Relaxed structures: amorphous Fe76B13Zr11

A learned potential made each cell by melting and quenching, and DFT then relaxed it at 0 K.

A cell of the glass, with its volume free (B12Fe74Zr11), relaxed in r2SCAN:
97
Lattice="10.6116 0 0 0 10.6116 0 0 0 10.6116" pbc="T T T"
Fe 4.18 1.957 0.081
Fe 7.19 1.978 0.338
Zr 1.388 2.935 0.317
Fe 4.122 4.328 0.447
Fe 10.106 5 0.436
B 4.758 9.609 0.365
B 4.178 6.407 0.465
Fe 8.363 6.556 0.452
Fe 9.485 1.273 0.763
Fe 0.892 0.239 0.885
Fe 3.08 10.381 0.938
Zr 6.298 8.004 1.237
Fe 7.064 4.682 1.25
Fe 3.448 8.113 1.273
Fe 7.894 10.276 1.333
B 10.235 6.95 1.363
Fe 1.007 8.476 1.444
Zr 1.965 5.924 1.564
Fe 5.661 0.315 1.748
Fe 9.147 3.336 1.838
Fe 5.508 2.839 1.919
Fe 3.014 3.603 2.391
Fe 8.775 8.11 2.372
Fe 3.539 1.339 2.575
Fe 10.078 10.037 2.638
Fe 9.285 5.514 2.77
Zr 4.964 5.731 2.83
B 7.438 6.304 2.765
Fe 0.67 4.26 3.046
B 6.821 9.697 3.186
Fe 1.957 9.837 3.155
Fe 4.526 9.402 3.312
Zr 7.956 1.383 3.45
Zr 0.597 1.759 3.426
Fe 6.978 3.896 3.483
Fe 3.013 7.586 3.563
Fe 6.656 7.806 3.952
B 8.599 7.011 4.106
Zr 0.485 7.218 4.163
Fe 4.506 3.26 4.253
Fe 2.729 5.214 4.258
Fe 5.455 1.081 4.357
B 2.41 3.122 4.434
Fe 9.219 3.813 4.525
Fe 3.098 0.771 4.797
Fe 7.279 5.661 4.957
Zr 8.886 9.261 5.112
Fe 6.355 9.701 5.295
Fe 4.713 7.601 5.375
B 4.384 9.706 5.414
Fe 0.671 10.408 5.369
Fe 0.761 4.167 5.51
Fe 2.479 9 5.54
Fe 7.095 3.257 5.731
Fe 5.08 5.103 5.738
Fe 9.341 6.489 6.091
Fe 2.655 6.595 6.146
Fe 1.889 2.042 6.276
Fe 4.904 2.553 6.524
Fe 7.07 7.573 6.5
Fe 6.892 0.985 6.626
Zr 9.633 1.807 6.559
Fe 3.022 4.197 6.617
Fe 4.12 0.404 6.941
Fe 9.236 4.315 7.257
Fe 0.724 5.762 7.327
Fe 0.528 8.092 7.322
Fe 7.02 5.334 7.443
B 8.969 8.154 7.463
Fe 5.397 9.087 7.562
Fe 10.021 10.077 7.617
Fe 1.806 10.581 7.604
Fe 4.886 6.541 7.691
Fe 7.673 9.678 7.715
Fe 3.031 8.326 7.796
Fe 0.902 3.353 7.972
Fe 7.359 2.878 8.135
Fe 5.026 4.021 8.415
Fe 3.075 2.278 8.513
Fe 9.154 6.436 8.592
Fe 5.621 1.441 8.786
Fe 7.037 7.566 8.996
Fe 8.342 0.856 9.112
B 0.052 4.853 9.09
Zr 2.699 5.553 9.107
Fe 0.306 1.053 9.18
Fe 3.906 10.361 9.207
Fe 9.523 2.999 9.542
Fe 7.811 4.626 9.641
Fe 4.578 7.991 9.668
Fe 1.637 9.239 9.677
B 2.262 0.767 9.881
Fe 0.476 6.91 9.908
Fe 6.432 10.014 9.881
Fe 5.73 5.766 9.975
Zr 9.4 9.008 10.144
B 5.944 3.518 10.309

A cell of the glass, with its volume free (B14Fe78Zr11), relaxed in r2SCAN:
103
Lattice="10.7989 0 0 0 10.7989 0 0 0 10.7989" pbc="T T T"
Fe 0.885 2.848 0.314
Fe 5.652 2.525 0.381
Fe 7.946 5.63 0.494
Fe 3.403 1.214 0.577
Fe 7.738 0.979 0.663
Fe 1.835 5.326 0.761
Zr 5.605 10.051 0.823
B 2.981 7.131 0.936
Zr 9.888 9.671 0.907
Fe 10.172 6.992 1.155
Fe 5.23 7.522 1.15
Fe 7.845 8.062 1.431
Fe 1.303 8.436 1.45
B 2.559 10.155 1.496
Zr 4.501 5.159 1.721
Fe 1.074 0.694 1.826
Fe 9.614 1.64 1.989
Fe 2.535 2.891 2.091
Zr 10.364 4.613 2.166
Zr 7.417 3.418 2.384
B 8.593 6.159 2.36
Fe 3.517 8.581 2.438
B 0.57 2.517 2.637
Fe 4.751 2.619 2.647
Fe 7.993 10.246 2.687
Fe 6.736 6.491 2.841
Fe 6.042 0.704 3.012
Fe 3.571 0.236 3.076
Zr 1.828 6.636 3.288
B 7.407 8.415 3.474
Fe 5.535 9.085 3.521
Fe 1.436 9.641 3.497
Zr 9.64 7.852 3.876
Fe 10.061 10.796 3.901
Fe 1.512 3.927 3.962
Fe 4.564 6.863 3.977
Fe 1.281 1.41 4.223
Fe 9.97 2.89 4.243
Fe 3.788 4.406 4.224
Fe 6.131 4.695 4.317
Fe 8.545 5.124 4.299
Fe 8.131 1.226 4.443
Fe 3.455 2.081 4.768
Fe 5.866 2.378 4.787
B 7.845 3.247 4.92
Fe 3.215 8.676 4.889
B 2.695 10.746 4.995
Fe 0.025 5.384 5.138
Fe 7.028 7.085 5.116
Fe 7.306 9.822 5.074
Fe 4.911 0.06 5.258
B 10.575 1.351 5.644
Fe 2.582 5.755 5.738
Fe 0.767 10.312 5.827
Fe 5.005 5.863 6.089
Fe 5.386 8.434 6.138
Fe 8.946 6.216 6.346
Fe 9.219 2.621 6.462
Fe 4.629 3.581 6.491
Fe 9.09 10.765 6.509
Fe 7.271 4.415 6.551
Zr 0.692 7.775 6.558
Fe 2.376 1.056 6.738
Zr 1.192 3.465 6.679
Fe 7 1.88 6.757
Fe 3.582 9.785 6.985
B 9.332 4.396 7.35
Fe 4.591 1.459 7.436
Fe 3.395 7.334 7.411
Zr 8.061 8.315 7.428
Fe 6.368 10.436 7.358
B 1.821 5.861 7.731
Fe 0.05 1.062 7.84
B 5.733 4.846 7.827
Fe 5.885 6.789 8.048
Fe 10.531 5.794 8.111
B 8.147 3.256 8.153
Fe 1.584 9.886 8.217
Fe 3.72 4.978 8.292
Fe 8.378 1.206 8.659
Fe 6.079 3.114 8.691
Fe 7.957 5.311 8.835
B 3.244 8.742 8.829
Fe 10.118 9.736 8.812
Fe 10.194 3.238 8.919
Fe 5.332 8.947 8.898
Fe 2.143 2.025 9.07
Fe 3.747 0.022 9.183
Fe 1.526 4.555 9.328
Fe 6.093 0.817 9.444
B 4.341 2.034 9.511
Zr 1.229 7.462 9.733
Fe 7.835 9.808 9.725
Fe 9.218 7.501 9.815
Fe 4.036 6.833 9.864
Fe 5.839 5.053 10.071
Fe 6.823 7.46 10.123
Fe 10.126 1.155 10.327
Fe 8.101 3.161 10.373
Fe 3.509 3.683 10.43
Fe 10.193 5.14 10.383
Fe 1.389 10.581 10.454
Fe 3.3 9.001 10.794

A cell of the glass, with its volume free (B12Fe74Zr11), relaxed in r2SCAN:
97
Lattice="10.611 0 0 0 10.611 0 0 0 10.611" pbc="T T T"
Fe 2.12 2.558 0.094
Fe 0.101 3.946 0.322
Fe 2.728 4.883 0.257
Fe 6.443 2.304 0.419
Fe 2.461 7.385 0.516
Fe 7.383 9.934 0.573
Fe 9.894 10.425 0.582
B 8.305 7.944 0.728
Fe 8.988 2.278 0.983
B 8.844 4.51 1.314
Fe 4.634 6.931 1.55
Fe 5.566 0.597 1.651
Fe 3.182 0.979 1.748
Fe 7.497 6.177 1.713
Fe 0.664 1.4 1.772
Fe 1.477 9.294 1.805
Fe 4.464 3.135 1.942
Zr 0.413 6.016 1.926
Fe 7.221 3.477 2.319
Fe 9.455 8.643 2.255
Fe 2.011 3.412 2.377
Fe 3.135 5.466 2.585
Zr 6.511 8.695 2.565
Fe 10.039 3.422 2.713
B 2.4 7.468 2.725
Fe 3.836 9.13 2.664
Zr 8.334 0.806 2.917
Fe 5.633 5.123 2.976
B 0.713 7.989 3.348
Fe 8.513 5.05 3.51
B 3.581 2.152 3.692
Fe 0.171 10.168 3.734
Fe 2.454 0.328 3.82
Fe 4.943 0.345 3.948
Fe 9.604 7.033 4.099
Fe 5.777 2.496 4.347
Fe 7.233 6.899 4.267
Fe 2.238 8.752 4.378
Zr 1.027 2.355 4.606
Fe 3.753 4.141 4.608
Fe 0.181 4.907 4.6
Fe 1.896 6.359 4.552
Zr 4.525 6.977 4.629
Fe 8.502 9.202 4.564
Fe 6.414 4.65 5.226
Fe 7.354 0.663 5.295
Zr 8.736 3.15 5.323
Fe 6.272 9.1 5.41
Fe 3.892 9.656 5.657
Fe 9.664 0.35 5.79
Fe 3.299 1.597 5.841
Zr 0.223 8.254 5.939
B 2.987 5.768 6.216
Fe 9.022 5.838 6.238
Fe 1.538 10.537 6.166
B 6.719 2.334 6.446
B 0.238 4.076 6.536
Fe 6.724 6.653 6.462
Fe 5.394 0.629 6.587
Fe 2.399 3.888 6.629
Fe 4.874 3.171 6.678
Fe 2.843 7.764 6.706
Fe 8.235 8.483 6.859
Fe 0.214 2.124 7.121
Fe 4.801 5.441 7.147
Fe 1.008 5.933 7.126
Fe 7.092 4.157 7.56
Fe 8.514 1.981 7.707
Fe 7.224 10.432 7.892
B 4.137 1.578 7.955
Zr 5.296 8.235 7.964
Fe 3.172 10.221 7.979
Fe 9.611 4.449 8.242
Fe 9.863 7.224 8.277
Fe 2.08 1.638 8.392
Zr 10.26 10.185 8.358
B 5.106 0.173 8.611
Fe 6.165 2.125 8.579
Fe 3.036 6.084 8.644
Fe 7.598 6.264 8.588
Fe 1.319 3.947 8.718
Fe 1.715 8.269 8.714
Fe 3.76 3.589 8.872
Fe 8.21 8.621 9.377
Fe 10.458 1.96 9.633
Fe 0.791 6.077 9.695
Fe 8.151 1.005 9.807
Fe 8.12 3.68 9.863
B 6.085 0.45 9.999
Fe 4.135 1.473 10.073
B 4.336 6.987 10.066
Fe 1.689 0.018 10.323
Zr 5.646 4.874 10.304
Fe 9.017 6.108 10.47
Fe 10.607 8.234 10.547
Fe 6.413 7.465 10.554
Zr 4.267 9.41 10.608

A cell of the glass, with its volume free (B14Fe78Zr11), relaxed in r2SCAN:
103
Lattice="10.7769 0 0 0 10.7769 0 0 0 10.7769" pbc="T T T"
B 6.338 2.512 0.084
Zr 5.801 5.1 0.249
Zr 5.585 10.534 0.419
Fe 2.973 0.505 0.454
Fe 0.095 3.713 0.483
Fe 7.827 6.995 0.496
Fe 10.296 7.917 0.652
Zr 2.863 3.702 0.939
Fe 3.623 6.58 0.867
Fe 7.867 1.269 0.974
Fe 0.861 1.446 1.138
B 9.754 0.447 1.34
Fe 5.685 7.842 1.367
Fe 4.873 2.194 1.534
Fe 8.646 4.799 1.514
Fe 0.624 9.799 1.685
Fe 3.334 9.174 1.817
Fe 6.967 3.252 1.967
B 2.817 1.599 2.13
Fe 1.497 7.27 2.053
Fe 9.606 2.6 2.197
Zr 7.985 9.323 2.313
Fe 0.176 5.151 2.452
Fe 9.082 6.78 2.49
Fe 6.69 6.18 2.729
B 5.284 9.288 2.803
Fe 2.674 5.281 2.937
Fe 4.378 0.338 2.958
Fe 1.259 2.893 2.986
Fe 5.014 4.35 3.01
Fe 4.024 7.249 3.115
B 1.829 8.835 3.334
Fe 2.024 0.226 3.391
Fe 10.473 0.509 3.538
Fe 8.206 1.126 3.516
Fe 10.509 8.305 3.487
Fe 6.073 1.867 3.618
Fe 3.552 2.441 3.825
B 6.03 8.111 3.776
Zr 8.021 4.237 4.326
Fe 7.899 7.433 4.422
Fe 6.254 10.309 4.496
Fe 10.13 6.198 4.647
Fe 1.831 6.938 4.609
Fe 0.2 3.943 4.806
Zr 3.734 9.156 4.89
Fe 2.669 4.34 5.052
Fe 0.925 9.489 5.112
B 4.91 1.094 5.178
Fe 1.227 1.819 5.185
Fe 5.29 3.297 5.207
Zr 5.231 6.125 5.195
Zr 8.862 9.775 5.357
Fe 9.485 2.008 5.472
Fe 7.138 1.427 5.931
B 10.742 0.428 6.064
B 0.998 5.484 6.078
Fe 6.483 8.428 6.114
Fe 3.311 1.993 6.231
Fe 10.745 7.387 6.528
Fe 8.014 6.424 6.572
Fe 1.985 0.009 6.722
Fe 6.815 4.305 6.741
Fe 9.808 4.739 6.753
Fe 2.872 6.262 6.815
Fe 4.63 10.518 6.854
Fe 4.245 4.26 7.011
Fe 1.743 3.762 7.213
Fe 4.493 8.109 7.325
Fe 5.382 1.981 7.44
Fe 10.648 9.665 7.418
Fe 0.202 1.966 7.595
Fe 2.102 8.541 7.556
Fe 9.028 0.561 7.691
Fe 8.676 8.418 7.714
Fe 6.835 10.241 7.71
Fe 8.374 2.845 7.842
Fe 5.397 5.951 8.04
B 3.449 2.908 8.248
B 9.678 6.411 8.212
Fe 1.034 5.834 8.285
Fe 3.114 0.983 8.481
B 5.181 0.388 8.804
Fe 7.913 5.383 8.809
Fe 6.036 3.697 8.914
Fe 10.33 3.984 8.934
Fe 0.163 7.908 9.114
Fe 3.338 4.721 9.204
Fe 3.379 7.057 9.233
Fe 3.734 9.625 9.156
Fe 7.071 1.341 9.281
Zr 6.326 7.98 9.308
B 8.871 7.405 9.516
Fe 1.66 2.64 9.565
Zr 0.924 10.637 9.56
Fe 4.502 2.176 9.948
Fe 9.779 1.726 10.064
Zr 8.734 9.881 10.081
Fe 8.18 3.46 10.402
Fe 9.823 5.797 10.397
Fe 1.997 8.46 10.673
Fe 1.401 5.931 10.77
B 4.204 8.394 10.753
